Relaxed structures from a DFT study of the reaction O-H* + Ti(OiPr)4 → O-Ti(OiPr)3* + iPrOH (first ligand exchange) on hydroxylated anatase TiO2(001), with 4.7 terminal OH per nm²

They can include metastable forms and reference structures, such as a clean host or a free molecule. Learned potentials proposed many of the starting structures, and made any amorphous part.

A slab (C9H32O81Ti37), relaxed in r2SCAN+rVV10 with the first 63 atoms held:
159
Lattice="11.3252 0 0 0 11.3252 0 0 0 30" pbc="T T F"
H 8.209 0.358 6
H 1.219 0.565 6.51
H 5.074 3.08 6.616
O 7.602 0.597 6.709
H 11.316 2.146 6.725
O 0.296 0.587 6.818
O 3.492 0.589 6.821
H 3.692 1.567 6.768
H 7.426 2.144 6.76
O 11.254 3.138 6.787
O 4.137 3.077 6.883
O 7.269 3.125 6.881
O 0.017 5.879 7.621
O 3.733 5.895 7.627
O 7.56 5.909 7.598
O 11.28 9.149 7.622
O 3.805 9.166 7.598
O 7.571 9.197 7.658
Ti 11.31 4.165 8.206
Ti 3.755 10.856 8.22
Ti 7.536 10.867 8.233
Ti 3.772 4.221 8.28
Ti 7.527 4.213 8.252
Ti 11.322 10.812 8.269
Ti -0.001 7.499 8.414
Ti 3.772 7.538 8.405
Ti 7.549 7.511 8.417
O 5.666 11.151 8.643
O 1.909 3.917 8.657
O 9.411 4.004 8.693
O 9.453 11.131 8.65
O 5.644 4.198 8.778
O 5.663 7.532 8.775
O 9.434 7.519 8.785
O 1.884 7.566 8.78
O 1.871 10.9 8.752
O 3.765 3.738 10.233
O 7.541 3.722 10.218
O 11.323 3.737 10.187
O 7.551 11.246 10.197
O 11.315 11.25 10.237
O 3.781 11.277 10.204
O 3.774 7.502 10.328
O 7.546 7.479 10.333
O 11.324 7.494 10.337
Ti 1.874 3.714 10.639
Ti 9.431 3.734 10.633
Ti 5.655 11.305 10.639
Ti 9.438 11.298 10.65
Ti 5.659 3.75 10.664
Ti 1.887 7.501 10.727
Ti 5.658 7.518 10.728
Ti 9.437 7.509 10.728
Ti 1.89 11.271 10.658
O 1.876 1.839 11.058
O 5.665 1.846 11.059
O 9.434 1.844 11.06
O 1.883 5.615 11.093
O 5.657 5.631 11.125
O 9.435 5.617 11.103
O 1.894 9.389 11.119
O 5.66 9.404 11.093
O 9.427 9.398 11.096
O 5.646 11.285 12.602
O 9.43 11.296 12.639
O 1.871 3.721 12.673
O 5.661 3.721 12.693
O 9.435 3.723 12.681
O 1.881 7.513 12.669
O 5.656 7.515 12.699
O 9.438 7.509 12.683
O 1.883 11.296 12.656
Ti 1.879 9.413 13.042
Ti 5.656 9.408 13.032
Ti 9.431 9.414 13.031
Ti 5.65 1.826 13.077
Ti 1.875 1.859 13.108
Ti 9.425 1.864 13.102
Ti 1.882 5.611 13.092
Ti 5.673 5.587 13.121
Ti 9.438 5.601 13.122
O 3.767 9.412 13.437
O 7.543 9.397 13.423
O 11.32 9.402 13.433
O 3.759 1.845 13.534
O 7.544 1.818 13.514
O 0.005 5.594 13.541
O 3.778 5.613 13.53
O 11.308 1.814 13.552
O 7.546 5.603 13.556
O 5.661 1.393 14.963
O 1.901 6.065 14.984
O 1.878 9.421 14.996
O 9.431 9.406 14.975
O 5.658 9.474 14.98
O 1.882 1.693 15.095
O 9.395 1.69 15.099
O 5.636 5.798 15.115
O 9.46 5.916 15.056
Ti 7.543 9.387 15.347
Ti 3.77 9.433 15.356
Ti 11.315 9.421 15.358
Ti 3.784 1.411 15.505
Ti 7.528 1.375 15.482
Ti 11.321 1.439 15.528
Ti 7.562 6.047 15.544
Ti 0.021 6.12 15.502
Ti 3.773 6.11 15.472
O 3.817 7.783 16.127
O 7.516 7.769 16.146
O 7.599 11.039 16.139
O 11.287 11.081 16.138
O 11.309 7.808 16.176
O 3.728 11.06 16.168
O 4.123 2.514 16.87
O 7.056 2.46 16.909
H 3.868 3.481 16.938
H 0.168 4.035 16.923
O 0.262 5.041 16.887
O 3.412 4.976 16.893
O 7.679 4.977 16.903
H 6.082 2.533 17.018
O 11.251 2.539 16.955
H 2.469 4.977 17.139
H 10.434 2.536 17.582
H 9.523 6.509 18.021
Ti 7.911 3.859 18.407
O 9.276 2.556 18.515
H 8.533 11.316 18.5
H 5.043 5.692 18.905
H 7.5 7.568 18.962
C 9.329 6.434 19.099
H 10.54 1.181 19.313
O 6.447 3.483 19.345
O 8.654 5.208 19.332
H 8.939 8.54 19.294
C 8.522 0.47 19.48
C 9.546 1.588 19.543
H 11.254 5.564 19.512
C 8.441 7.593 19.513
H 11.216 7.328 19.621
H 7.519 0.867 19.658
H 4.47 3.429 19.758
C 10.656 6.415 19.835
C 5.188 5.445 19.957
C 5.361 3.948 20.135
H 8.737 11.043 20.241
H 6.07 5.971 20.328
H 4.313 5.792 20.512
H 8.23 7.55 20.584
C 9.589 2.269 20.9
H 10.297 3.098 20.895
H 10.49 6.349 20.913
H 8.602 2.659 21.16
C 5.605 3.555 21.58
H 9.887 1.555 21.67
H 5.752 2.478 21.667
H 6.494 4.064 21.96
H 4.752 3.841 22.199

A slab (C9H32O81Ti37), relaxed in r2SCAN+rVV10 with the first 63 atoms held:
159
Lattice="11.3252 0 0 0 11.3252 0 0 0 30" pbc="T T F"
H 8.209 0.358 6
H 1.219 0.565 6.51
H 5.074 3.08 6.616
O 7.602 0.597 6.709
H 11.316 2.146 6.725
O 0.296 0.587 6.818
O 3.492 0.589 6.821
H 3.692 1.567 6.768
H 7.426 2.144 6.76
O 11.254 3.138 6.787
O 4.137 3.077 6.883
O 7.269 3.125 6.881
O 0.017 5.879 7.621
O 3.733 5.895 7.627
O 7.56 5.909 7.598
O 11.28 9.149 7.622
O 3.805 9.166 7.598
O 7.571 9.197 7.658
Ti 11.31 4.165 8.206
Ti 3.755 10.856 8.22
Ti 7.536 10.867 8.233
Ti 3.772 4.221 8.28
Ti 7.527 4.213 8.252
Ti 11.322 10.812 8.269
Ti -0.001 7.499 8.414
Ti 3.772 7.538 8.405
Ti 7.549 7.511 8.417
O 5.666 11.151 8.643
O 1.909 3.917 8.657
O 9.411 4.004 8.693
O 9.453 11.131 8.65
O 5.644 4.198 8.778
O 5.663 7.532 8.775
O 9.434 7.519 8.785
O 1.884 7.566 8.78
O 1.871 10.9 8.752
O 3.765 3.738 10.233
O 7.541 3.722 10.218
O 11.323 3.737 10.187
O 7.551 11.246 10.197
O 11.315 11.25 10.237
O 3.781 11.277 10.204
O 3.774 7.502 10.328
O 7.546 7.479 10.333
O 11.324 7.494 10.337
Ti 1.874 3.714 10.639
Ti 9.431 3.734 10.633
Ti 5.655 11.305 10.639
Ti 9.438 11.298 10.65
Ti 5.659 3.75 10.664
Ti 1.887 7.501 10.727
Ti 5.658 7.518 10.728
Ti 9.437 7.509 10.728
Ti 1.89 11.271 10.658
O 1.876 1.839 11.058
O 5.665 1.846 11.059
O 9.434 1.844 11.06
O 1.883 5.615 11.093
O 5.657 5.631 11.125
O 9.435 5.617 11.103
O 1.894 9.389 11.119
O 5.66 9.404 11.093
O 9.427 9.398 11.096
O 5.653 11.285 12.602
O 9.435 11.296 12.639
O 1.872 3.721 12.67
O 5.66 3.719 12.693
O 9.433 3.722 12.68
O 1.888 7.512 12.667
O 5.657 7.516 12.699
O 9.432 7.508 12.683
O 1.878 11.296 12.659
Ti 1.885 9.414 13.04
Ti 5.659 9.408 13.031
Ti 9.431 9.414 13.031
Ti 5.653 1.826 13.078
Ti 1.874 1.862 13.108
Ti 9.427 1.865 13.105
Ti 1.883 5.612 13.091
Ti 5.67 5.586 13.121
Ti 9.433 5.601 13.122
O 3.772 9.416 13.435
O 7.545 9.398 13.426
O 11.322 9.384 13.426
O 3.761 1.838 13.531
O 7.548 1.816 13.522
O 0.003 5.592 13.54
O 3.775 5.61 13.529
O 11.31 1.82 13.555
O 7.543 5.598 13.554
O 5.664 1.399 14.967
O 1.898 6.068 14.984
O 1.883 9.411 14.991
O 9.434 9.418 14.977
O 5.66 9.487 14.981
O 1.885 1.723 15.098
O 9.398 1.7 15.108
O 5.631 5.811 15.109
O 9.456 5.913 15.056
Ti 11.32 9.408 15.345
Ti 3.773 9.439 15.356
Ti 7.545 9.396 15.351
Ti 0.003 1.447 15.533
Ti 3.785 1.42 15.503
Ti 7.53 1.383 15.494
Ti 0.017 6.106 15.499
Ti 3.769 6.116 15.474
Ti 7.556 6.051 15.543
O 3.818 7.79 16.127
O 7.518 7.779 16.143
O 11.315 11.083 16.099
O 11.306 7.799 16.17
O 7.605 11.049 16.151
O 3.72 11.068 16.166
O 4.132 2.526 16.862
O 7.048 2.464 16.929
H 3.873 3.492 16.943
O 0.252 5.01 16.871
O 3.405 4.984 16.892
O 7.648 4.982 16.896
O 11.25 2.498 17.006
H 6.073 2.561 17.014
H 0.141 4.009 16.951
H 2.459 4.968 17.128
H 10.481 2.415 17.669
H 9.475 6.614 17.903
H 9.619 11.165 17.982
Ti 7.973 3.847 18.393
O 9.216 2.438 18.568
H 7.303 7.267 18.906
C 9.846 0.15 19.002
C 9.316 6.496 18.983
H 10.901 0.43 19.055
O 8.881 5.163 19.203
H 8.545 8.493 19.175
H 7.912 1.021 19.29
C 8.964 1.308 19.423
O 6.566 3.527 19.428
H 0.047 5.984 19.359
C 8.241 7.474 19.423
H 4.121 4.599 19.461
H 11.015 7.713 19.492
H 4.045 2.838 19.613
C 10.635 6.71 19.701
H 9.683 10.625 19.667
C 4.299 3.76 20.136
H 8.079 7.409 20.501
C 5.752 3.747 20.572
H 5.971 5.885 20.634
H 10.501 6.602 20.78
C 9.202 1.717 20.867
H 10.242 2.02 21.003
H 3.646 3.865 21.005
H 8.562 2.558 21.142
H 5.925 2.89 21.237
C 6.163 5.024 21.277
H 8.988 0.885 21.54
H 7.225 5.011 21.523
H 5.589 5.144 22.198

A slab (C9H32O81Ti37), relaxed in r2SCAN+rVV10 with the first 63 atoms held:
159
Lattice="11.3252 0 0 0 11.3252 0 0 0 30" pbc="T T F"
H 8.209 0.358 6
H 1.219 0.565 6.51
H 5.074 3.08 6.616
O 7.602 0.597 6.709
H 11.316 2.146 6.725
O 0.296 0.587 6.818
O 3.492 0.589 6.821
H 3.692 1.567 6.768
H 7.426 2.144 6.76
O 11.254 3.138 6.788
O 4.137 3.077 6.883
O 7.269 3.125 6.881
O 0.017 5.879 7.621
O 3.733 5.895 7.627
O 7.56 5.909 7.598
O 11.28 9.149 7.622
O 3.805 9.166 7.598
O 7.571 9.197 7.658
Ti 11.31 4.165 8.206
Ti 3.755 10.856 8.22
Ti 7.536 10.867 8.233
Ti 3.772 4.221 8.28
Ti 7.527 4.213 8.252
Ti 11.322 10.812 8.269
Ti -0.001 7.499 8.414
Ti 3.772 7.538 8.405
Ti 7.549 7.511 8.417
O 9.453 11.131 8.65
O 5.666 11.151 8.643
O 1.91 3.917 8.657
O 9.411 4.004 8.693
O 5.644 4.198 8.778
O 5.663 7.532 8.775
O 9.434 7.519 8.785
O 1.884 7.566 8.78
O 1.871 10.9 8.752
O 3.765 3.738 10.233
O 7.541 3.722 10.218
O 11.323 3.737 10.187
O 7.551 11.246 10.197
O 11.315 11.25 10.237
O 3.781 11.277 10.204
O 3.774 7.502 10.328
O 7.546 7.479 10.333
O 11.324 7.494 10.337
Ti 1.874 3.714 10.639
Ti 9.431 3.734 10.633
Ti 5.655 11.305 10.639
Ti 9.438 11.298 10.65
Ti 5.659 3.75 10.664
Ti 1.887 7.501 10.727
Ti 5.658 7.518 10.728
Ti 9.437 7.51 10.728
Ti 1.89 11.271 10.658
O 1.876 1.839 11.058
O 5.665 1.846 11.06
O 9.434 1.844 11.06
O 1.883 5.615 11.093
O 5.657 5.632 11.125
O 9.435 5.617 11.103
O 1.894 9.389 11.119
O 5.66 9.404 11.093
O 9.427 9.398 11.096
O 1.896 11.29 12.645
O 5.655 11.282 12.598
O 9.435 11.302 12.64
O 1.881 3.725 12.671
O 5.656 3.73 12.694
O 9.435 3.734 12.681
O 1.886 7.499 12.698
O 5.652 7.514 12.699
O 9.426 7.522 12.667
Ti 1.885 9.405 13.044
Ti 5.656 9.409 13.033
Ti 9.432 9.422 13.03
Ti 1.886 1.839 13.109
Ti 5.661 1.827 13.071
Ti 9.451 1.87 13.104
Ti 1.877 5.583 13.114
Ti 5.652 5.59 13.128
Ti 9.422 5.614 13.093
O 3.773 9.429 13.44
O 7.543 9.427 13.433
O 11.321 9.439 13.426
O 7.557 1.839 13.509
O 0 1.857 13.541
O 3.785 1.861 13.52
O 11.32 5.635 13.527
O 3.758 5.629 13.576
O 7.532 5.615 13.553
O 5.68 1.332 14.944
O 1.918 1.548 15.039
O 9.437 6.038 14.987
O 1.883 9.409 14.99
O 5.658 9.399 14.989
O 9.434 9.366 14.978
O 9.412 1.67 15.089
O 1.841 5.769 15.124
O 5.658 5.774 15.124
Ti 11.318 9.435 15.35
Ti 3.771 9.386 15.362
Ti 7.547 9.383 15.356
Ti 3.806 1.347 15.476
Ti 0.015 1.442 15.542
Ti 7.547 1.36 15.455
Ti 3.771 6.027 15.544
Ti 7.557 6.063 15.525
Ti 11.3 6.101 15.485
O 3.743 7.718 16.132
O 0.032 7.77 16.12
O 7.599 11.024 16.145
O 7.516 7.751 16.159
O 3.761 10.995 16.186
O 11.295 11.047 16.16
O 4.099 2.465 16.819
O 7.13 2.528 16.823
O 0.134 2.531 16.877
H 3.957 3.467 16.902
O 7.89 4.983 16.912
H 6.176 2.538 17.031
H 7.626 4.019 16.956
O 3.703 4.94 16.989
O 10.851 5.046 16.956
H 9.88 4.939 17.055
H 2.923 4.972 17.658
H 2.093 0.92 17.909
H 1.623 7.012 17.896
Ti 0.463 3.669 18.385
O 1.714 5.073 18.567
H 11.309 0.124 18.884
C 1.64 6.48 18.856
C 1.925 1.06 18.985
H 3.793 6.631 19.048
H 8.261 2.277 19.104
H 10.809 6.562 19.067
O 1.414 2.369 19.165
H 1.305 10.35 19.29
H 3.94 1.715 19.361
O 10.332 3.87 19.381
C 0.91 0.032 19.451
H 3.701 11.294 19.521
C 0.381 6.823 19.627
C 2.895 6.875 19.616
C 3.252 0.946 19.712
H 9.558 1.325 19.85
H 0.359 7.896 19.831
H 2.893 7.951 19.805
C 8.825 2.116 20.023
H 0.697 0.154 20.515
C 9.53 3.39 20.452
H 8.784 4.173 20.637
H 0.365 6.292 20.582
H 2.934 6.352 20.574
H 3.105 1.063 20.788
H 8.136 1.784 20.801
H 11.162 2.455 21.494
C 10.388 3.2 21.689
H 10.872 4.136 21.97
H 9.776 2.861 22.526

A slab (C9H32O81Ti37), relaxed in r2SCAN+rVV10 with the first 63 atoms held:
159
Lattice="11.3252 0 0 0 11.3252 0 0 0 30" pbc="T T F"
H 8.209 0.358 6
H 1.219 0.565 6.51
H 5.074 3.08 6.616
O 7.602 0.597 6.709
H 11.316 2.146 6.725
O 0.296 0.587 6.818
O 3.492 0.589 6.821
H 3.692 1.567 6.768
H 7.426 2.144 6.76
O 11.254 3.138 6.788
O 4.137 3.077 6.883
O 7.269 3.125 6.881
O 0.017 5.879 7.621
O 3.733 5.895 7.627
O 7.56 5.909 7.598
O 11.28 9.149 7.622
O 3.805 9.166 7.598
O 7.571 9.197 7.658
Ti 11.31 4.165 8.206
Ti 3.755 10.856 8.22
Ti 7.536 10.867 8.233
Ti 3.772 4.221 8.28
Ti 7.527 4.213 8.252
Ti 11.322 10.812 8.269
Ti -0.001 7.499 8.414
Ti 3.772 7.538 8.405
Ti 7.549 7.511 8.417
O 9.453 11.131 8.65
O 5.666 11.151 8.643
O 1.91 3.917 8.657
O 9.411 4.004 8.693
O 5.644 4.198 8.778
O 5.663 7.532 8.775
O 9.434 7.519 8.785
O 1.884 7.566 8.78
O 1.871 10.9 8.752
O 3.765 3.738 10.233
O 7.541 3.722 10.218
O 11.323 3.737 10.187
O 7.551 11.246 10.197
O 11.315 11.25 10.237
O 3.781 11.277 10.204
O 3.774 7.502 10.328
O 7.546 7.479 10.333
O 11.324 7.494 10.337
Ti 1.874 3.714 10.639
Ti 9.431 3.734 10.633
Ti 5.655 11.305 10.639
Ti 9.438 11.298 10.65
Ti 5.659 3.75 10.664
Ti 1.887 7.501 10.727
Ti 5.658 7.518 10.728
Ti 9.437 7.51 10.728
Ti 1.89 11.271 10.658
O 1.876 1.839 11.058
O 5.665 1.846 11.06
O 9.434 1.844 11.06
O 1.883 5.615 11.093
O 5.657 5.632 11.125
O 9.435 5.617 11.103
O 1.894 9.389 11.119
O 5.66 9.404 11.093
O 9.427 9.398 11.096
O 5.668 11.299 12.632
O 9.42 11.28 12.603
O 1.896 3.727 12.671
O 5.633 3.73 12.691
O 9.433 3.723 12.684
O 1.862 7.513 12.665
O 5.681 7.518 12.697
O 9.426 7.505 12.694
O 1.876 11.292 12.66
Ti 1.87 9.417 13.038
Ti 5.683 9.42 13.035
Ti 9.419 9.401 13.037
Ti 9.405 1.829 13.079
Ti 1.863 1.87 13.091
Ti 5.694 1.851 13.108
Ti 1.866 5.622 13.089
Ti 5.679 5.6 13.121
Ti 9.428 5.579 13.128
O 3.771 9.391 13.423
O 7.549 9.43 13.445
O 11.315 9.407 13.438
O 3.755 1.789 13.53
O 11.323 1.835 13.509
O 7.541 1.881 13.514
O 3.774 5.645 13.522
O 11.321 5.594 13.541
O 7.542 5.614 13.583
O 9.448 1.341 14.947
O 1.891 6.06 14.978
O 1.888 9.374 14.991
O 5.651 9.434 14.982
O 9.435 9.422 14.993
O 5.643 1.63 15.064
O 1.86 1.753 15.101
O 5.621 5.78 15.115
O 9.46 5.82 15.091
Ti 3.773 9.392 15.319
Ti 3.772 1.42 15.446
Ti 3.768 6.081 15.448
Ti 7.549 9.4 15.399
Ti 11.312 9.392 15.359
Ti 11.293 1.387 15.463
Ti 0.01 6.075 15.515
Ti 7.572 1.38 15.562
Ti 7.554 6.03 15.58
O 3.812 7.753 16.115
O 0.063 11.048 16.136
O 3.735 11.091 16.074
O 7.527 7.744 16.169
O 11.298 7.766 16.164
O 7.52 10.972 16.254
O 7.855 2.472 16.808
O 10.853 2.527 16.845
O 3.356 4.868 16.827
O 0.344 4.975 16.887
O 3.818 2.46 17.036
H 9.886 2.57 17.013
H 3.677 3.502 16.972
H 0.037 4.025 16.951
H 7.662 3.959 16.98
H 2.395 4.897 17.022
O 7.567 4.974 16.973
H 5.468 9.847 17.799
H 1.845 9.714 17.885
H 0.464 0.336 18.61
H 7.198 0.052 18.672
H 5.638 4.628 18.68
Ti 3.844 1.686 18.826
C 1.476 9.794 18.909
C 5.752 9.801 18.851
O 2.419 0.663 19.005
O 5.375 0.837 19.035
H 6.49 9.006 18.97
H 0.549 9.221 18.986
C 6.325 11.136 19.287
C 1.238 11.248 19.267
H 4.867 9.552 19.442
H 3.536 5.761 19.49
H 2.216 9.348 19.578
H 6.393 3.356 19.652
C 5.842 4.297 19.701
O 3.741 3.122 19.872
H 6.482 5.045 20.171
C 4.545 4.138 20.472
C 3.733 5.419 20.508
C 0.837 0.121 20.716
C 6.702 11.168 20.757
H 0.698 1.18 20.934
H 11.227 10.922 20.923
H 7.08 0.828 21.034
H 2.781 5.259 21.015
H 4.287 6.198 21.036
H 7.477 10.429 20.962
H 5.832 10.939 21.377
H 1.61 11.05 21.379
H 4.753 3.806 21.497
